Relaxed surfaces of Nb2Si (I4/mcm)

Miller indices refer to the conventional cell with roughly a = 6.1 Å, c = 5.1 Å. A slab's termination, or an adsorbate's site, needn't be the most stable one. Unless it was free, the lattice is the bulk crystal's, which may come from another functional.

A (211) slab (20 Nb and 10 Si atoms), relaxed in PBEsol:
30
Lattice="5.0309 0 0 -1.1557 7.8918 0 0 0 25.6504" pbc="T T F"
Si 1.934 5.193 7.349
Nb 0.672 0.742 7.816
Nb 3.169 2.869 8.071
Nb -0.64 5.571 8.151
Si 0.662 3.307 8.333
Nb 1.921 7.574 8.425
Si 4.379 1.48 9.844
Nb 1.913 5.048 10.016
Nb 1.843 1.948 10.413
Nb -0.613 7.083 10.382
Nb 4.403 3.91 10.742
Si 1.91 7.533 11.018
Si 0.647 5.677 12.245
Nb 4.411 1.419 12.445
Nb 1.872 3.423 12.789
Nb 3.158 6.111 12.862
Nb 1.775 0.224 13.206
Si 4.384 3.857 13.406
Si 3.12 2.002 14.633
Nb 0.628 5.624 14.908
Nb 3.187 7.586 15.237
Nb 0.613 2.451 15.269
Nb 3.117 4.487 15.635
Si 1.808 0.163 15.806
Nb 3.11 1.96 17.225
Si -0.662 6.227 17.318
Nb 0.64 3.964 17.499
Nb 1.862 6.665 17.579
Nb 0.483 0.901 17.834
Si 3.097 4.342 18.301

A (112) slab (20 Nb and 10 Si atoms), relaxed in PBEsol:
30
Lattice="5.0309 0 0 0 8.6744 0 0 0 25.0016" pbc="T T F"
Nb 0.674 2.169 7.924
Si 2.045 4.391 7.94
Si 2.045 8.62 7.94
Nb 4.588 5.154 8.266
Nb 4.588 7.858 8.266
Nb 3.215 2.169 8.813
Nb 1.953 6.506 9.489
Nb 0.739 0.717 10.292
Nb 0.739 3.621 10.292
Si 3.23 4.351 10.305
Si 3.23 8.66 10.305
Nb 4.567 6.506 11.037
Nb 3.23 2.169 11.805
Si 4.521 4.341 12.501
Nb 2.006 5.111 12.501
Nb 2.006 7.9 12.501
Si 4.521 8.67 12.501
Nb 0.781 2.169 13.197
Nb 4.475 6.506 13.965
Nb 3.272 0.717 14.71
Nb 3.272 3.621 14.71
Si 0.781 4.351 14.696
Si 0.781 8.66 14.696
Nb 2.058 6.506 15.513
Nb 0.796 2.169 16.188
Nb 4.454 5.154 16.736
Nb 4.454 7.858 16.736
Nb 3.337 2.169 17.078
Si 1.966 4.391 17.061
Si 1.966 8.62 17.061

A (101) slab (16 Nb and 8 Si atoms), relaxed in PBEsol:
24
Lattice="5.0309 0 0 -1.2917 4.8622 0 0 0 29.1869" pbc="T T F"
Nb 3.316 2.625 7.631
Si 0.748 3.359 7.597
Nb 0.653 0.736 8.155
Nb 3.3 0.104 9.315
Si 1.913 2.354 9.716
Nb -0.583 3.045 10.019
Nb 0.724 0.678 11.312
Si 3.239 1.366 11.638
Nb 1.932 3.623 12.008
Nb -0.506 2.994 13.27
Si 4.516 0.391 13.618
Nb 2.002 1.072 13.948
Nb 2.009 3.581 15.239
Si -0.505 4.262 15.569
Nb 4.517 1.659 15.917
Nb 2.079 1.03 17.179
Si 0.772 3.287 17.549
Nb 3.287 3.975 17.875
Nb 4.594 1.608 19.168
Si 2.099 2.299 19.471
Nb 0.711 4.549 19.872
Nb 3.358 3.917 21.032
Si 3.263 1.294 21.589
Nb 0.695 2.028 21.556

A (521) slab (40 Nb and 20 Si atoms), relaxed in PBEsol:
60
Lattice="8.7919 0 0 -2.0618 9.8134 0 0 0 25.3402" pbc="T T F"
Si 3.309 1.654 7.378
Nb 5.507 0.132 7.721
Si 5.47 2.764 7.839
Nb 4.764 7.173 7.79
Nb 2.189 7.336 7.807
Nb 3.359 4.23 8.004
Si 7.8 3.966 8.415
Nb 1.198 2.456 8.723
Si 1.112 5.112 8.841
Nb 0.585 9.409 8.807
Nb 6.253 9.425 8.891
Nb -1.013 6.613 8.975
Nb 7.032 1.796 9.746
Nb 5.625 4.691 9.68
Si 3.407 6.16 9.702
Nb 4.048 1.878 9.932
Nb 3.444 8.789 10.092
Si 5.609 7.294 10.205
Si -0.959 8.491 10.73
Nb 1.18 6.953 10.819
Nb 2.61 4.068 10.962
Nb -0.265 4.165 10.981
Nb 1.192 1.267 11.138
Si 1.259 9.567 11.306
Si 5.567 0.928 11.847
Nb 5.673 9.239 11.973
Nb 7.133 6.341 12.079
Nb 5.58 3.517 12.222
Nb 4.129 6.4 12.16
Si 7.777 2.036 12.343
Si 1.17 3.155 12.997
Nb 3.367 1.673 13.118
Nb 2.757 8.604 13.18
Nb -0.247 8.663 13.261
Nb 1.213 5.766 13.367
Si 3.38 4.263 13.493
Si 5.627 5.437 14.035
Nb 7.755 3.924 14.202
Nb 0.421 1.026 14.359
Nb 6.338 1.123 14.378
Nb 5.706 8.051 14.521
Si -0.947 6.513 14.61
Si 1.277 7.71 15.136
Nb 3.441 6.215 15.249
Nb 4.9 3.313 15.408
Nb 1.916 3.395 15.594
Si 3.478 8.845 15.638
Nb 3.323 0.5 15.66
Nb 0.633 5.579 16.449
Nb -0.893 8.392 16.365
Si 7.836 0.079 16.499
Nb 6.301 5.595 16.533
Nb 7.749 2.735 16.618
Si 1.148 1.225 16.925
Nb 5.589 0.961 17.336
Si 3.478 2.427 17.501
Nb 4.697 7.668 17.533
Nb 3.441 5.059 17.619
Nb 2.121 7.832 17.55
Si 5.639 3.537 17.963

A (314) slab (40 Nb and 20 Si atoms), relaxed in PBEsol:
60
Lattice="5.0309 0 0 2.4474 17.8969 0 0 0 24.7385" pbc="T T F"
Si 4.509 16.93 7.448
Si 5.84 8.173 7.54
Nb 7.055 16.17 7.711
Nb 0.66 1.219 7.823
Nb 1.914 5.843 7.945
Nb 3.313 9.032 8.066
Si 2.046 3.352 8.412
Si 5.715 12.394 8.506
Nb 3.235 11.677 8.588
Nb 4.354 14.611 8.639
Nb 3.245 1.038 8.772
Nb 4.566 4.086 8.812
Nb 4.422 6.834 9.423
Nb 5.693 9.951 9.443
Si 1.897 7.644 9.728
Si 5.655 16.515 9.78
Nb 1.965 14.25 9.916
Nb 3.164 17.259 9.885
Nb 0.764 2.149 10.547
Nb 1.934 5.117 10.554
Si 3.268 2.856 10.699
Si 1.927 11.789 10.811
Nb 3.298 9.529 10.925
Nb 4.459 12.493 10.99
Nb 3.224 0.394 11.673
Nb 4.433 15.218 11.688
Si 3.232 7.064 11.796
Nb 4.534 4.798 11.946
Si 6.955 15.999 11.882
Nb 5.738 7.82 11.994
Nb 5.751 10.503 12.745
Nb 1.924 13.525 12.793
Si 4.535 2.324 12.857
Si 3.226 11.259 12.942
Nb 0.788 0.032 13.066
Nb 2.026 3.105 13.05
Nb 1.999 5.83 13.749
Nb 3.16 8.794 13.813
Si 4.531 6.534 13.928
Si 3.191 15.467 14.04
Nb 4.525 13.206 14.184
Nb 5.694 16.174 14.192
Nb 4.494 4.073 14.823
Nb 3.294 1.064 14.853
Si 0.803 1.808 14.959
Si 4.561 10.679 15.011
Nb 5.797 8.371 15.295
Nb 2.037 11.489 15.316
Nb 6.924 14.237 15.926
Nb 3.214 17.285 15.967
Nb 2.104 3.712 16.1
Si 5.775 5.929 16.233
Nb 3.223 6.646 16.15
Si 4.412 14.971 16.326
Nb 3.146 9.291 16.673
Nb 4.544 12.48 16.793
Nb 5.798 17.104 16.916
Nb 4.435 2.153 17.028
Si 5.649 10.15 17.198
Si 1.95 1.393 17.29

A (312) slab (28 Nb and 14 Si atoms), relaxed in PBEsol:
42
Lattice="5.0309 0 0 0.136 12.3501 0 0 0 25.5853" pbc="T T F"
Si 3.248 9.935 7.356
Nb 3.015 0.039 8.072
Nb 0.66 10.492 8.115
Nb 4.472 7.864 8.524
Nb 1.949 5.724 8.691
Si 1.96 8.335 8.721
Si 4.359 2.294 8.761
Nb 1.854 2.821 9.491
Nb 4.377 4.844 9.471
Nb 0.556 0.163 9.863
Nb 3.204 10.419 9.991
Si 3.084 0.72 10.491
Si 0.648 6.883 10.54
Nb 0.659 9.452 10.92
Nb 3.14 7.463 11.023
Nb 4.379 2.756 11.466
Nb 1.844 4.739 11.474
Si 4.363 5.339 12.035
Si 1.919 11.491 12.026
Nb 1.742 1.721 12.493
Nb 4.433 12.015 12.55
Nb 3.182 9.392 13.035
Nb 0.705 7.335 13.092
Si 3.115 3.717 13.55
Si 0.664 9.916 13.559
Nb 0.603 4.318 14.111
Nb 3.099 6.3 14.119
Nb 4.338 1.594 14.562
Nb 1.924 11.954 14.665
Si 1.799 2.173 15.045
Si 4.394 8.336 15.095
Nb 4.411 10.988 15.594
Nb 1.891 8.893 15.722
Nb 3.101 4.213 16.114
Nb 0.594 6.235 16.094
Si 3.12 6.762 16.824
Si 0.488 0.722 16.865
Nb 0.499 3.333 16.894
Nb 3.006 1.193 17.061
Nb 4.463 9.018 17.513
Nb 1.923 10.915 17.47
Si 4.366 11.472 18.229

A (413) slab (40 Nb and 20 Si atoms), relaxed in PBEsol:
60
Lattice="5.0309 0 0 1.4277 17.0308 0 0 0 26.5334" pbc="T T F"
Si 4.518 14.804 7.375
Nb 2.955 0.275 7.887
Nb 1.932 15.417 8.089
Si 4.348 2.502 8.351
Nb 5.755 12.866 8.734
Nb 4.415 5.007 8.941
Si 3.244 13.343 8.903
Nb 1.838 3.147 9.098
Nb 3.212 10.739 9.075
Si 5.638 7.368 9.433
Nb 0.55 0.548 9.683
Nb 5.654 9.969 9.929
Nb 4.491 15.526 9.966
Nb 3.13 7.947 10.115
Si 3.082 1.166 10.235
Nb 1.845 5.319 10.696
Si 1.939 12.075 10.825
Nb 4.389 3.309 11.015
Nb 1.948 14.652 10.994
Si 4.371 5.961 11.277
Nb 4.433 12.694 11.266
Nb 3.137 10.035 11.936
Si 3.217 16.785 11.887
Nb 1.764 2.388 12.115
Nb 5.668 8.057 12.086
Nb 4.306 0.327 12.389
Si 5.654 10.675 12.446
Si 3.066 4.524 12.946
Nb 4.479 14.797 13.101
Nb 3.041 7.131 13.205
Nb 1.99 12.75 13.328
Nb 0.552 5.084 13.433
Si 1.965 15.358 13.588
Nb 4.328 2.524 14.144
Si 4.408 9.207 14.087
Nb 1.839 0.463 14.418
Nb 4.393 11.825 14.448
Si 1.814 3.096 14.646
Nb 1.894 9.846 14.597
Nb 5.629 7.188 15.267
Si 5.69 13.921 15.256
Nb 3.083 5.229 15.54
Nb 5.673 16.573 15.518
Si 3.092 7.806 15.709
Nb 3.186 14.563 15.837
Si 0.521 1.685 16.298
Nb 1.901 11.935 16.418
Nb 0.54 4.356 16.567
Nb 4.408 9.913 16.604
Nb 3.053 2.303 16.851
Si 4.424 12.513 17.101
Nb 3.193 16.735 17.435
Nb 1.819 9.143 17.459
Si 1.787 6.538 17.63
Nb 5.646 14.875 17.592
Nb 4.306 7.015 17.8
Si 4.286 0.349 18.183
Nb 3.099 4.465 18.444
Nb 0.648 2.576 18.647
Si 0.513 5.077 19.158

A (431) slab (36 Nb and 18 Si atoms), relaxed in PBEsol:
54
Lattice="5.0309 0 0 -1.0197 15.9837 0 0 0 25.182" pbc="T T F"
Si 1.941 4.519 7.53
Nb 3.202 2.219 7.747
Nb 2.246 11.812 7.828
Si 0.7 2.341 7.951
Nb -0.666 10.682 8.144
Nb 4.414 4.629 8.373
Si 4.432 0.048 8.553
Nb -0.48 13.619 8.674
Nb 4.518 7.662 8.99
Si 2.039 14.033 9.143
Nb 1.915 6.393 9.274
Nb 1.88 0.405 9.457
Nb 2.004 9.496 9.627
Si 0.812 11.829 9.945
Nb 1.947 3.537 10.031
Nb 4.411 2.114 10.323
Si -0.529 9.754 10.502
Nb 3.294 12.118 10.685
Nb 4.406 5.325 10.98
Nb 3.378 15.225 11.125
Si 3.185 7.663 11.168
Nb 0.774 13.897 11.541
Si 1.898 5.535 11.749
Nb 0.669 7.867 11.844
Nb 1.89 1.094 12.106
Si 0.625 3.416 12.321
Nb 0.802 10.996 12.401
Nb 3.209 9.695 12.781
Si 4.406 1.292 12.861
Nb 3.141 3.614 13.076
Nb 3.342 12.824 13.338
Si 2.113 15.156 13.433
Nb 3.237 6.794 13.641
Si 0.826 13.028 14.014
Nb 0.634 5.467 14.057
Nb -0.395 15.366 14.202
Nb 0.717 8.573 14.497
Si -0.49 10.937 14.68
Nb 0.62 2.594 14.859
Nb 3.084 1.171 15.151
Si 3.199 8.862 15.237
Nb 2.007 11.195 15.556
Nb 3.15 4.303 15.725
Nb 2.096 14.298 15.908
Si 1.972 6.658 16.039
Nb -0.507 13.029 16.192
Nb 4.491 7.072 16.508
Si 0.598 4.659 16.629
Nb 0.617 0.078 16.809
Nb -0.354 10.009 17.038
Si 4.331 2.367 17.231
Nb 1.829 2.489 17.435
Nb 1.765 8.879 17.354
Si 3.09 0.189 17.652

A (213) slab (32 Nb and 16 Si atoms), relaxed in PBEsol:
48
Lattice="5.0309 0 0 -1.2917 13.1959 0 0 0 25.6151" pbc="T T F"
Si -0.495 13.035 7.375
Nb 3.297 0.728 7.821
Si 0.686 4.058 7.926
Nb 0.638 10.768 7.962
Nb 3.225 3.346 8.117
Nb 4.35 6.22 8.222
Si 0.761 8.336 8.629
Nb 3.284 9.091 8.977
Nb 0.656 1.753 9.14
Nb 1.932 6.066 9.175
Nb 3.12 11.857 9.357
Si 0.594 12.684 9.605
Si 1.947 3.695 10.316
Nb 4.485 4.442 10.415
Nb 0.635 10.241 10.628
Nb 3.289 1.443 10.653
Nb -0.52 7.276 10.858
Si 1.982 8.016 10.952
Si 1.938 12.268 11.713
Nb -0.584 13.026 11.858
Nb 3.256 10.039 12.045
Nb 1.938 5.632 12.098
Nb 0.693 2.591 12.353
Si 3.213 3.352 12.469
Si 3.245 7.648 13.147
Nb 0.735 8.409 13.262
Nb -0.51 5.368 13.517
Nb 3.203 0.96 13.57
Nb 0.72 11.169 13.758
Si 3.229 11.928 13.902
Si 4.476 2.984 14.663
Nb 1.948 3.724 14.757
Nb 0.793 0.759 14.988
Nb 3.169 9.557 14.962
Nb 1.974 6.558 15.2
Si -0.519 7.305 15.299
Si -0.458 11.512 16.011
Nb 2.047 12.338 16.258
Nb 4.526 4.933 16.44
Nb 0.772 9.247 16.475
Nb 3.174 1.909 16.638
Si 0.667 2.664 16.986
Nb 2.109 4.779 17.393
Nb 3.233 7.654 17.498
Nb 0.789 0.232 17.653
Si 0.742 6.942 17.689
Nb 3.161 10.271 17.794
Si 0.631 11.161 18.24

A (213) slab (32 Nb and 16 Si atoms), relaxed in PBEsol:
48
Lattice="5.0309 0 0 -1.2917 13.1959 0 0 0 26.3035" pbc="T T F"
Si 0.79 12.512 7.607
Nb 0.732 1.561 7.879
Nb 3.331 11.743 7.929
Si 2.078 3.784 8.291
Nb 3.244 1.431 8.788
Nb -0.406 4.543 8.799
Nb 0.64 10.27 8.947
Si 1.996 8.025 9.04
Nb -0.475 7.301 9.161
Si 1.927 12.273 9.952
Nb -0.562 13.014 9.995
Nb 1.951 5.637 10.153
Nb 3.268 10.008 10.262
Nb 0.725 2.664 10.456
Si 3.218 3.368 10.616
Si 3.204 7.615 11.344
Nb 0.704 8.326 11.489
Nb 3.236 0.984 11.749
Nb -0.459 5.394 11.674
Nb 0.725 11.131 11.952
Si 3.239 11.908 12.077
Si 4.535 3.022 12.777
Nb 2.016 3.772 12.917
Nb 0.788 0.758 13.124
Nb 3.224 9.51 13.18
Nb 1.995 6.496 13.387
Si -0.524 7.246 13.527
Si -0.519 11.555 14.227
Nb 1.995 12.332 14.351
Nb 4.471 4.873 14.629
Nb 0.776 9.283 14.554
Nb 3.307 1.942 14.815
Si 0.807 2.653 14.959
Si 0.793 6.899 15.688
Nb 3.286 7.604 15.848
Nb 0.743 0.259 16.041
Nb 2.06 4.631 16.15
Nb 3.281 10.449 16.308
Si 0.793 11.191 16.351
Nb 4.486 2.967 17.142
Si 2.015 2.242 17.264
Nb 2.08 13.194 17.357
Nb 4.417 5.725 17.505
Nb 0.767 8.837 17.516
Si 1.934 6.483 18.013
Nb 3.279 8.706 18.425
Nb -0.611 11.721 18.375
Si 1.929 10.951 18.697

A (110) slab (16 Nb and 8 Si atoms), relaxed in PBEsol with the first 12 atoms held:
24
Lattice="5.0309 0 0 -2.4474 4.3954 0 0 0 30.7169" pbc="T T F"
Nb 4.378 0.383 11.727
Nb 1.944 1.814 11.727
Nb -0.578 3.297 13.139
Si 0.646 1.099 13.896
Si 1.938 3.297 13.896
Nb 3.161 1.099 14.653
Nb 0.639 2.581 16.064
Nb -1.795 4.012 16.064
Nb 3.161 1.099 17.476
Si 0.646 1.099 18.233
Si 1.938 3.297 18.233
Nb -0.578 3.297 18.99
Nb 0.57 2.622 7.542
Nb -1.726 3.971 7.542
Nb 3.161 1.099 8.616
Si 0.646 1.099 9.576
Si 1.938 3.297 9.576
Nb -0.578 3.297 10.322
Nb 4.383 0.381 20.426
Nb 1.939 1.817 20.426
Nb -0.578 3.297 21.712
Si 0.646 1.099 22.669
Si 1.938 3.297 22.669
Nb 3.161 1.099 23.02

A (310) slab (24 Nb and 12 Si atoms), relaxed in PBEsol:
36
Lattice="5.0984 0 0 -2.5492 9.6982 0 0 0 25.1551" pbc="T T F"
Si 1.215 2.019 7.598
Si 3.883 2.019 7.598
Nb 2.549 6.219 7.577
Nb 2.549 9.352 7.687
Nb 0 4.319 8.118
Nb 0 7.428 8.216
Nb 2.549 0.319 9.131
Nb 2.549 3.525 9.307
Si -1.285 5.797 9.772
Si 1.285 5.797 9.772
Nb 2.549 8.097 9.932
Nb 0 1.68 9.963
Nb 0 4.115 11.306
Nb 0 7.444 11.335
Si 1.293 0.045 11.537
Si 3.805 0.045 11.537
Nb 2.549 2.33 11.87
Nb 2.549 5.492 12.024
Nb 2.549 8.086 13.131
Nb 0 1.549 13.286
Si 1.256 3.834 13.618
Si 3.843 3.834 13.618
Nb 0 6.134 13.82
Nb 0 9.462 13.85
Nb 2.549 2.2 15.192
Nb 2.549 5.481 15.223
Si -1.285 7.78 15.384
Si 1.285 7.78 15.384
Nb 0 0.355 15.848
Nb 0 3.561 16.024
Nb 0 6.149 16.939
Nb 0 9.259 17.037
Nb 2.549 4.225 17.468
Si 1.334 1.86 17.557
Si 3.765 1.86 17.557
Nb 2.549 7.358 17.578
